Relaxed structures from a DFT study of SiI2N(C(CH3)(NCH3))(CH3) adsorbed on Ni/Si-terminated NiSi(111)

They can include metastable forms and reference structures, such as a clean host or a free molecule. Learned potentials proposed many of the starting structures, and made any amorphous part.

A slab (C4H9I2N2Ni42Si49), relaxed in rev-vdW-DF2 with the first 51 atoms held:
108
Lattice="12.2077 0 0 -3.6401 9.4845 0 0 0 25" pbc="T T F"
Si 10.925 0.632 6
Si 5.643 3.794 6
Si 0.36 6.955 6
Ni 10.224 2.833 6.214
Ni 4.942 5.995 6.214
Ni -0.341 9.156 6.214
Si 5.426 0.475 6.349
Si 0.144 3.637 6.349
Si 7.069 6.798 6.349
Si 1.746 1.488 6.425
Si 8.671 4.65 6.425
Si 3.389 7.811 6.425
Ni 3.874 2.291 6.56
Ni -1.409 5.453 6.56
Ni 5.516 8.614 6.56
Si 8.455 1.331 6.774
Si 3.172 4.492 6.774
Si -2.11 7.654 6.774
Ni 6.365 2.25 7.511
Ni 1.083 5.412 7.511
Ni 8.008 8.573 7.511
Ni -0.119 1.743 7.78
Ni 6.806 4.905 7.78
Ni 1.523 8.066 7.78
Si 9.998 2.662 8.517
Si 4.716 5.824 8.517
Si -0.567 8.985 8.517
Ni 2.372 1.702 8.731
Ni 9.297 4.863 8.731
Ni 4.015 8.025 8.731
Si 6.102 0.357 8.942
Si 4.499 2.505 8.866
Si 0.82 3.518 8.942
Si -0.783 5.667 8.866
Si 7.745 6.68 8.942
Si 6.142 8.828 8.866
Ni 8.229 1.16 9.077
Ni 2.947 4.321 9.077
Ni -2.336 7.483 9.077
Si 0.603 0.2 9.291
Si 7.528 3.361 9.291
Si 2.246 6.522 9.291
Ni 10.721 1.119 10.028
Ni 5.438 4.28 10.028
Ni 0.156 7.441 10.028
Ni 4.236 0.612 10.296
Ni -1.046 3.773 10.296
Ni 5.879 6.934 10.296
Si 2.147 1.531 11.033
Si 9.072 4.692 11.033
Si 3.789 7.854 11.033
Ni 6.719 0.554 11.229
Ni 1.446 3.742 11.223
Ni 8.359 6.874 11.237
Si 8.845 1.324 11.409
Si 3.583 4.505 11.414
Si -1.712 7.649 11.421
Si 5.176 2.367 11.481
Si -0.111 5.537 11.491
Si 6.781 8.686 11.485
Ni 0.368 0.011 11.59
Ni 7.311 3.157 11.564
Ni 2.016 6.322 11.599
Si -0.263 2.233 11.739
Si 6.577 5.382 11.787
Si 1.341 8.546 11.791
Ni 9.761 3.103 12.527
Ni 4.472 6.301 12.544
Ni -0.769 9.434 12.521
Ni 3.302 2.614 12.832
Ni -2.008 5.737 12.848
Ni 4.948 9.005 12.966
Si 6.543 0.281 13.638
Si 1.273 3.421 13.625
Si 8.162 6.544 13.608
Ni 5.766 2.526 13.711
Ni 7.378 8.761 13.689
Ni 0.39 5.588 13.767
Ni -0.346 1.726 13.945
Si -2.655 9.319 13.894
Si 9.653 1.283 14.026
Si 7.888 3.379 13.95
Ni 6.366 5.042 13.984
Si 2.544 6.307 13.964
Si -1.031 7.49 14.039
Ni 1.15 8.153 13.978
Si 4.186 4.387 14.066
Si 4.206 0.913 14.209
Si -1.206 3.977 14.255
Si 5.793 7.224 14.257
N 8.873 2.538 15.375
C 10.042 3.51 15.931
H 8.723 5.238 15.908
H 7.373 1.221 16.078
Si -0.16 1.679 16.139
C 8.108 1.93 16.488
C 9.413 4.73 16.593
N 10.895 2.785 16.84
H -2.001 5.445 16.862
I 2.156 2.329 17.033
H 8.797 1.382 17.148
H 7.562 2.7 17.052
I 7.986 8.967 17.375
H 8.855 4.48 17.507
C 10.81 2.999 18.288
H -1.128 4.031 18.564
H 9.81 2.772 18.69
H -0.684 2.326 18.781

A slab (C4H9I2N2Ni42Si49), relaxed in rev-vdW-DF2 with the first 51 atoms held:
108
Lattice="12.2077 0 0 -3.6401 9.4845 0 0 0 25" pbc="T T F"
Si 10.925 0.632 6
Si 5.643 3.794 6
Si 0.36 6.955 6
Ni 10.224 2.833 6.214
Ni 4.942 5.995 6.214
Ni -0.341 9.156 6.214
Si 5.426 0.475 6.349
Si 0.144 3.637 6.349
Si 7.069 6.798 6.349
Si 1.746 1.488 6.425
Si 8.671 4.65 6.425
Si 3.389 7.811 6.425
Ni 3.874 2.291 6.56
Ni -1.409 5.453 6.56
Ni 5.516 8.614 6.56
Si 8.455 1.331 6.774
Si 3.172 4.492 6.774
Si -2.11 7.654 6.774
Ni 6.365 2.25 7.511
Ni 1.083 5.412 7.511
Ni 8.008 8.573 7.511
Ni -0.119 1.743 7.78
Ni 6.806 4.905 7.78
Ni 1.523 8.066 7.78
Si 9.998 2.662 8.517
Si 4.716 5.824 8.517
Si -0.567 8.985 8.517
Ni 2.372 1.702 8.731
Ni 9.297 4.863 8.731
Ni 4.015 8.025 8.731
Si 6.102 0.357 8.942
Si 4.499 2.505 8.866
Si 0.82 3.518 8.942
Si -0.783 5.667 8.866
Si 7.745 6.68 8.942
Si 6.142 8.828 8.866
Ni 8.229 1.16 9.077
Ni 2.947 4.321 9.077
Ni -2.336 7.483 9.077
Si 0.603 0.2 9.291
Si 7.528 3.361 9.291
Si 2.246 6.522 9.291
Ni 10.721 1.119 10.028
Ni 5.438 4.28 10.028
Ni 0.156 7.441 10.028
Ni 4.236 0.612 10.296
Ni -1.046 3.773 10.296
Ni 5.879 6.934 10.296
Si 2.147 1.531 11.033
Si 9.072 4.692 11.033
Si 3.789 7.854 11.033
Ni 6.716 0.566 11.21
Ni 1.421 3.735 11.24
Ni 8.366 6.874 11.249
Si 8.835 1.349 11.366
Si 3.57 4.496 11.41
Si -1.701 7.657 11.418
Si 5.177 2.369 11.507
Si -0.107 5.541 11.481
Si 6.802 8.688 11.452
Ni 7.312 3.18 11.578
Ni 2.021 6.328 11.583
Ni -3.252 9.468 11.568
Si -0.266 2.208 11.779
Si 6.577 5.393 11.779
Si 1.342 8.552 11.787
Ni 4.468 6.301 12.532
Ni -0.766 9.447 12.527
Ni 9.728 3.085 12.599
Ni 3.278 2.623 12.839
Ni -2.016 5.761 12.851
Ni 4.934 8.935 12.857
Si 6.571 0.326 13.6
Si 8.157 6.547 13.636
Ni 5.8 2.574 13.741
Ni 0.423 5.637 13.73
Ni 7.399 8.787 13.668
Si 9.584 1.15 13.916
Si 2.561 6.351 13.934
Si -2.653 9.416 13.915
Ni -0.403 1.782 14.016
Si 1.368 3.431 14.01
Si 7.927 3.563 14.008
Si 4.171 4.399 14.048
Ni 6.316 5.101 13.962
Si -1.022 7.531 14.025
Ni 1.163 8.191 13.978
Si 4.235 0.944 14.213
Si -1.138 4.049 14.16
Si 5.791 7.271 14.249
N 9.167 1.719 15.739
C 8.81 3.204 15.771
N 10.229 3.778 15.901
Si 11.025 2.043 16.081
H 7.293 0.813 16.159
H 5.088 9.261 16.398
C 8.331 0.794 16.525
H 9.85 5.785 16.493
I 1.984 3.393 16.63
H 6.933 3.102 16.805
C -1.775 4.913 16.829
H -0.708 5.174 16.815
C 7.912 3.587 16.929
H 7.725 4.67 16.904
H 8.359 1.051 17.591
H 8.328 3.314 17.912
H 10.148 4.639 17.854
I 11.251 1.384 18.485

A slab (C4H9I2N2Ni42Si49), relaxed in rev-vdW-DF2 with the first 51 atoms held:
108
Lattice="12.2077 0 0 -3.6401 9.4845 0 0 0 25" pbc="T T F"
Si 10.925 0.632 6
Si 5.643 3.794 6
Si 0.36 6.955 6
Ni 10.224 2.833 6.214
Ni 4.942 5.995 6.214
Ni -0.341 9.156 6.214
Si 5.426 0.475 6.349
Si 0.144 3.637 6.349
Si 7.069 6.798 6.349
Si 1.746 1.488 6.425
Si 8.671 4.65 6.425
Si 3.389 7.811 6.425
Ni 3.874 2.291 6.56
Ni -1.409 5.453 6.56
Ni 5.516 8.614 6.56
Si 8.455 1.331 6.774
Si 3.172 4.492 6.774
Si -2.11 7.654 6.774
Ni 6.365 2.25 7.511
Ni 1.083 5.412 7.511
Ni 8.008 8.573 7.511
Ni -0.119 1.743 7.78
Ni 6.806 4.905 7.78
Ni 1.523 8.066 7.78
Si 9.998 2.662 8.517
Si 4.716 5.824 8.517
Si -0.567 8.985 8.517
Ni 2.372 1.702 8.731
Ni 9.297 4.863 8.731
Ni 4.015 8.025 8.731
Si 6.102 0.357 8.942
Si 4.499 2.505 8.866
Si 0.82 3.518 8.942
Si -0.783 5.667 8.866
Si 7.745 6.68 8.942
Si 6.142 8.828 8.866
Ni 8.229 1.16 9.077
Ni 2.947 4.321 9.077
Ni -2.336 7.483 9.077
Si 0.603 0.2 9.291
Si 7.528 3.361 9.291
Si 2.246 6.522 9.291
Ni 10.721 1.119 10.028
Ni 5.438 4.28 10.028
Ni 0.156 7.441 10.028
Ni 4.236 0.612 10.296
Ni -1.046 3.773 10.296
Ni 5.879 6.934 10.296
Si 2.147 1.531 11.033
Si 9.072 4.692 11.033
Si 3.789 7.854 11.033
Ni 6.727 0.557 11.215
Ni 1.447 3.724 11.237
Ni 8.351 6.886 11.242
Si 8.864 1.351 11.406
Si 3.59 4.534 11.426
Si -1.71 7.665 11.415
Si 6.804 8.707 11.447
Si 5.157 2.365 11.474
Ni 7.296 3.143 11.533
Si -0.116 5.532 11.492
Ni 0.382 0.011 11.579
Ni 2.028 6.332 11.59
Si -0.315 2.23 11.792
Si 6.597 5.369 11.82
Si 1.323 8.549 11.789
Ni -0.791 9.462 12.537
Ni 9.754 3.149 12.558
Ni 4.476 6.32 12.653
Ni 4.916 8.955 12.829
Ni 3.287 2.616 12.862
Ni -2.013 5.78 12.864
Si 6.536 0.307 13.587
Si 1.264 3.452 13.639
Si 8.169 6.642 13.604
Ni 5.712 2.526 13.7
Ni 0.408 5.682 13.732
Ni 7.382 8.85 13.65
Si 0.946 0.057 13.939
Si 7.834 3.206 13.861
Si 9.508 1.227 13.996
Ni -0.501 1.862 13.987
Si 4.201 4.398 14.019
Si 2.528 6.352 13.964
Si -1.077 7.576 14.032
Ni 1.127 8.194 13.978
Ni 6.406 5.103 14.107
Si -1.112 4.069 14.242
Si 4.177 0.909 14.266
Si 5.766 7.368 14.31
H 3.421 8.08 15.937
N 5.496 7.832 16.111
Si 6.917 5.313 16.234
H 7.921 0.102 16.348
C 4.25 8.496 16.523
H 9.594 6.665 16.826
N 7.519 6.987 16.81
C 6.567 7.924 16.918
I 8.91 3.846 16.975
H -3.105 8.315 17.244
H 11.009 0.341 17.389
C 8.848 7.255 17.371
H 4.048 8.291 17.583
C 6.731 9.062 17.873
I 5.188 4.807 18.045
H 9.417 0.058 18.106
H 8.901 6.981 18.437
H 7.218 8.745 18.804

A slab (C4H9I2N2Ni42Si49), relaxed in rev-vdW-DF2 with the first 51 atoms held:
108
Lattice="12.2077 0 0 -3.6401 9.4845 0 0 0 25" pbc="T T F"
Si 10.925 0.632 6
Si 5.643 3.794 6
Si 0.36 6.955 6
Ni 10.224 2.833 6.214
Ni 4.942 5.995 6.214
Ni -0.341 9.156 6.214
Si 5.426 0.475 6.349
Si 0.144 3.637 6.349
Si 7.069 6.798 6.349
Si 1.746 1.488 6.425
Si 8.671 4.65 6.425
Si 3.389 7.811 6.425
Ni 3.874 2.291 6.56
Ni -1.409 5.453 6.56
Ni 5.516 8.614 6.56
Si 8.455 1.331 6.774
Si 3.172 4.492 6.774
Si -2.11 7.654 6.774
Ni 6.365 2.25 7.511
Ni 1.083 5.412 7.511
Ni 8.008 8.573 7.511
Ni -0.119 1.743 7.78
Ni 6.806 4.905 7.78
Ni 1.523 8.066 7.78
Si 9.998 2.662 8.517
Si 4.716 5.824 8.517
Si -0.567 8.985 8.517
Ni 2.372 1.702 8.731
Ni 9.297 4.863 8.731
Ni 4.015 8.025 8.731
Si 6.102 0.357 8.942
Si 4.499 2.505 8.866
Si 0.82 3.518 8.942
Si -0.783 5.667 8.866
Si 7.745 6.68 8.942
Si 6.142 8.828 8.866
Ni 8.229 1.16 9.077
Ni 2.947 4.321 9.077
Ni -2.336 7.483 9.077
Si 0.603 0.2 9.291
Si 7.528 3.361 9.291
Si 2.246 6.522 9.291
Ni 10.721 1.119 10.028
Ni 5.438 4.28 10.028
Ni 0.156 7.441 10.028
Ni 4.236 0.612 10.296
Ni -1.046 3.773 10.296
Ni 5.879 6.934 10.296
Si 2.147 1.531 11.033
Si 9.072 4.692 11.033
Si 3.789 7.854 11.033
Ni 6.723 0.553 11.24
Ni 1.454 3.727 11.207
Ni 8.362 6.893 11.233
Si 8.858 1.348 11.406
Si 3.571 4.53 11.416
Si -1.702 7.674 11.415
Si 5.165 2.37 11.47
Si -0.102 5.528 11.475
Si 6.82 8.707 11.453
Ni 0.388 0.016 11.574
Ni 7.319 3.167 11.572
Ni 2.034 6.348 11.59
Si 6.621 5.385 11.743
Si -0.295 2.241 11.79
Si 1.305 8.559 11.791
Ni 9.785 3.132 12.529
Ni -0.813 9.471 12.55
Ni 4.415 6.268 12.697
Ni -2 5.78 12.835
Ni 4.926 8.939 12.832
Ni 3.313 2.649 12.879
Si 6.539 0.245 13.645
Si 1.284 3.494 13.596
Si 8.227 6.675 13.645
Ni 5.763 2.504 13.685
Ni 0.437 5.734 13.682
Ni 7.386 8.87 13.656
Si 0.937 0.095 13.948
Ni 6.589 4.977 13.897
Si 9.528 1.207 14.019
Ni -0.495 1.89 13.974
Si 7.902 3.087 13.961
Si -1.113 7.571 14.037
Ni 1.065 8.249 13.977
Si 4.376 4.356 14.076
Si 2.54 6.538 14.112
Si 4.184 0.961 14.235
Si -1.067 4.091 14.216
Si 5.86 7.256 14.195
N 4.009 4.816 15.744
C 3.038 5.887 15.986
H 1.447 4.435 16.209
Si 5.342 7.285 16.472
H 5.106 3.256 16.622
H 0.951 6.076 16.65
C 1.784 5.361 16.692
H 3.337 3.1 16.843
C 4.178 3.818 16.805
N 3.66 6.963 16.778
H 1.978 8.254 16.8
I 9.451 0.124 17.315
C 2.74 7.849 17.493
H 2.003 5.137 17.749
I 7.042 5.892 17.702
H 4.271 4.313 17.783
H 3.288 8.694 17.92
H 2.227 7.322 18.312
